Relaxed surfaces of Y2MgSn2 (P4/mbm)

Miller indices refer to the conventional cell with roughly a = 7.6 Å, c = 4.5 Å. A slab's termination, or an adsorbate's site, needn't be the most stable one. Unless it was free, the lattice is the bulk crystal's, which may come from another functional.

A (211) slab with N added as an adsorbate (12 Mg, 1 N, 24 Sn and 24 Y atoms), relaxed in RPBE with the first 39 atoms held:
61
Lattice="11.8701 0 0 5.2375 16.7109 0 0 0 23.574" pbc="T T F"
Mg 1.094 2.082 6.957
Sn 5.249 4.889 7.208
Sn 13.323 6.942 7.176
Sn 10.042 15.263 7.212
Sn 13.811 13.233 7.271
Y 16.246 15.197 7.523
Y 7.686 6.858 7.56
Sn 10.062 1.587 7.723
Y 4.413 1.831 7.812
Sn 6.802 9.933 7.801
Y 12.926 10.197 7.84
Sn 10.63 7.824 7.895
Y 7.793 12.972 7.929
Sn 7.326 16.122 7.94
Y 11.049 4.686 7.966
Mg 7.725 3.499 8.078
Mg 4.494 11.87 8.158
Y 4.241 7.748 8.341
Y 12.814 16.131 8.395
Mg 2.639 4.702 8.905
Mg 11.286 13.211 9.108
Y 9.479 9.946 9.86
Y 0.954 1.535 10.092
Sn 6.524 1.745 10.2
Sn 3.23 10.117 10.196
Sn 15.401 16.475 10.238
Sn 6.801 8.142 10.268
Y 5.935 5.068 10.525
Mg 9.444 6.404 10.54
Y 12.913 7.599 10.506
Mg 6.093 14.644 10.534
Y 9.602 15.98 10.549
Y 14.494 13.449 10.568
Sn 12.006 4.573 10.836
Sn 8.736 12.906 10.806
Sn 3.775 2.592 10.874
Sn 12.307 10.931 10.878
Y 9.345 2.802 10.982
Y 6.058 11.102 11.214
Mg 4.243 7.852 11.964
Mg 12.908 16.372 12.143
Y 2.711 4.918 12.661
Y 11.34 13.314 12.732
Mg 10.99 9.144 12.853
N 5.218 9.63 12.933
Mg 2.6 0.855 12.993
Sn 8.187 5.062 13.127
Sn 4.959 13.391 13.124
Y 16.361 16.46 13.105
Y 5.918 2.52 13.252
Y 3.323 10.56 13.335
Sn 8.842 11.2 13.293
Sn 12.138 2.77 13.372
Y 6.989 8.527 13.373
Y 7.888 14.226 13.524
Y 11.152 5.809 13.553
Sn 13.519 7.785 13.775
Sn 5.441 5.7 13.888
Sn 14.129 14.174 13.855
Sn 10.323 16.179 13.858
Mg 9.229 2.414 14.132

A (211) slab with N added as an adsorbate (12 Mg, 1 N, 24 Sn and 24 Y atoms), relaxed in RPBE with the first 39 atoms held:
61
Lattice="11.8701 0 0 5.2375 16.7109 0 0 0 23.574" pbc="T T F"
Mg 1.094 2.082 6.957
Sn 5.249 4.889 7.208
Sn 13.323 6.942 7.176
Sn 10.042 15.263 7.212
Sn 13.811 13.233 7.271
Y 16.246 15.197 7.523
Y 7.686 6.858 7.56
Sn 10.062 1.587 7.723
Y 4.413 1.831 7.812
Sn 6.802 9.933 7.801
Y 12.926 10.197 7.84
Sn 10.63 7.824 7.895
Y 7.793 12.972 7.929
Sn 7.326 16.122 7.94
Y 11.049 4.686 7.966
Mg 7.725 3.499 8.078
Mg 4.494 11.87 8.158
Y 4.241 7.748 8.341
Y 12.814 16.131 8.395
Mg 2.639 4.702 8.905
Mg 11.286 13.211 9.108
Y 9.479 9.946 9.86
Y 0.954 1.535 10.092
Sn 6.524 1.745 10.2
Sn 3.23 10.117 10.196
Sn 15.401 16.475 10.238
Sn 6.801 8.142 10.268
Y 5.935 5.068 10.525
Mg 9.444 6.404 10.54
Y 12.913 7.599 10.506
Mg 6.093 14.644 10.534
Y 9.602 15.98 10.549
Y 14.494 13.449 10.568
Sn 12.006 4.573 10.836
Sn 8.736 12.906 10.806
Sn 3.775 2.592 10.874
Sn 12.307 10.931 10.878
Y 9.345 2.802 10.982
Y 6.058 11.102 11.214
Mg 4.271 7.88 11.965
Mg 12.841 16.23 12.056
Y 2.761 4.938 12.668
Y 11.276 13.266 12.729
Mg 11.05 9.207 12.912
Mg 2.602 0.833 12.971
N 8.613 1.356 13.093
Sn 8.207 5.11 13.069
Sn 4.875 13.367 13.126
Y 7.714 8.181 13.158
Y 14.514 10.878 13.232
Y 10.463 0.045 13.253
Y 6.531 2.228 13.271
Sn 8.741 11.157 13.284
Sn 12.277 2.823 13.427
Y 7.817 14.197 13.503
Y 11.205 5.904 13.553
Sn 13.62 7.856 13.796
Sn 10.268 16.102 13.846
Sn 5.498 5.891 13.874
Sn 14.026 14.052 13.914
Mg 9.522 2.87 14.255

A (211) slab with N added as an adsorbate (12 Mg, 1 N, 24 Sn and 24 Y atoms), relaxed in RPBE with the first 39 atoms held:
61
Lattice="11.8701 0 0 5.2375 16.7109 0 0 0 23.574" pbc="T T F"
Mg 1.094 2.082 6.957
Sn 5.249 4.889 7.208
Sn 13.323 6.942 7.176
Sn 10.042 15.263 7.212
Sn 13.811 13.233 7.271
Y 16.246 15.197 7.523
Y 7.686 6.858 7.56
Sn 10.062 1.587 7.723
Y 4.413 1.831 7.812
Sn 6.802 9.933 7.801
Y 12.926 10.197 7.84
Sn 10.63 7.824 7.895
Y 7.793 12.972 7.929
Sn 7.326 16.122 7.94
Y 11.049 4.686 7.966
Mg 7.725 3.499 8.078
Mg 4.494 11.87 8.158
Y 4.241 7.748 8.341
Y 12.814 16.131 8.395
Mg 2.639 4.702 8.905
Mg 11.286 13.211 9.108
Y 9.479 9.946 9.86
Y 0.954 1.535 10.092
Sn 6.524 1.745 10.2
Sn 3.23 10.117 10.196
Sn 15.401 16.475 10.238
Sn 6.801 8.142 10.268
Y 5.935 5.068 10.525
Mg 9.444 6.404 10.54
Y 12.913 7.599 10.506
Mg 6.093 14.644 10.534
Y 9.602 15.98 10.549
Y 14.494 13.449 10.568
Sn 12.006 4.573 10.836
Sn 8.736 12.906 10.806
Sn 3.775 2.592 10.874
Sn 12.307 10.931 10.878
Y 9.345 2.802 10.982
Y 6.058 11.102 11.214
Mg 4.241 7.826 11.953
N 6.856 16.082 12.081
Mg 12.943 16.349 12.18
Y 2.717 4.916 12.681
Y 11.281 13.322 12.753
Mg 11.034 9.191 12.914
Mg 2.655 0.973 13.042
Y 16.682 16.335 12.969
Sn 8.207 4.937 13.128
Y 7.74 8.099 13.151
Y 14.468 10.835 13.245
Y 5.91 2.509 13.261
Sn 8.727 11.154 13.258
Sn 4.883 13.113 13.284
Y 7.774 14.45 13.308
Sn 12.106 2.813 13.396
Y 11.146 5.862 13.551
Sn 13.587 7.809 13.797
Sn 5.49 5.795 13.853
Sn 14.07 14.059 13.865
Sn 10.383 16.211 13.868
Mg 9.221 2.204 14.083

A (211) slab (12 Mg, 24 Sn and 24 Y atoms), relaxed in RPBE with the first 39 atoms held:
60
Lattice="11.8701 0 0 5.2375 16.7109 0 0 0 23.574" pbc="T T F"
Mg 1.094 2.082 6.957
Sn 5.249 4.889 7.208
Sn 13.323 6.942 7.176
Sn 10.042 15.263 7.212
Sn 13.811 13.233 7.271
Y 16.246 15.197 7.523
Y 7.686 6.858 7.56
Sn 10.062 1.587 7.723
Y 4.413 1.831 7.812
Sn 6.802 9.933 7.801
Y 12.926 10.197 7.84
Sn 10.63 7.824 7.895
Y 7.793 12.972 7.929
Sn 7.326 16.122 7.94
Y 11.049 4.686 7.966
Mg 7.725 3.499 8.078
Mg 4.494 11.87 8.158
Y 4.241 7.748 8.341
Y 12.814 16.131 8.395
Mg 2.639 4.702 8.905
Mg 11.286 13.211 9.108
Y 9.479 9.946 9.86
Y 0.954 1.535 10.092
Sn 6.524 1.745 10.2
Sn 3.23 10.117 10.196
Sn 15.401 16.475 10.238
Sn 6.801 8.142 10.268
Y 5.935 5.068 10.525
Mg 9.444 6.404 10.54
Y 12.913 7.599 10.506
Mg 6.093 14.644 10.534
Y 9.602 15.98 10.549
Y 14.494 13.449 10.568
Sn 12.006 4.573 10.836
Sn 8.736 12.906 10.806
Sn 3.775 2.592 10.874
Sn 12.307 10.931 10.878
Y 9.345 2.802 10.982
Y 6.058 11.102 11.214
Mg 4.252 7.838 11.968
Mg 12.903 16.347 12.173
Y 2.724 4.916 12.679
Y 11.296 13.304 12.733
Mg 11.045 9.179 12.921
Mg 2.574 0.835 12.992
Sn 8.213 4.927 13.135
Y 7.744 8.075 13.146
Y 16.36 16.361 13.106
Y 14.478 10.854 13.236
Sn 4.908 13.223 13.182
Y 5.889 2.508 13.26
Sn 12.111 2.751 13.349
Sn 8.735 11.113 13.273
Y 7.853 14.189 13.513
Y 11.165 5.852 13.551
Sn 13.599 7.815 13.802
Sn 5.493 5.785 13.865
Sn 14.085 14.106 13.897
Sn 10.289 16.161 13.868
Mg 9.208 2.256 14.113
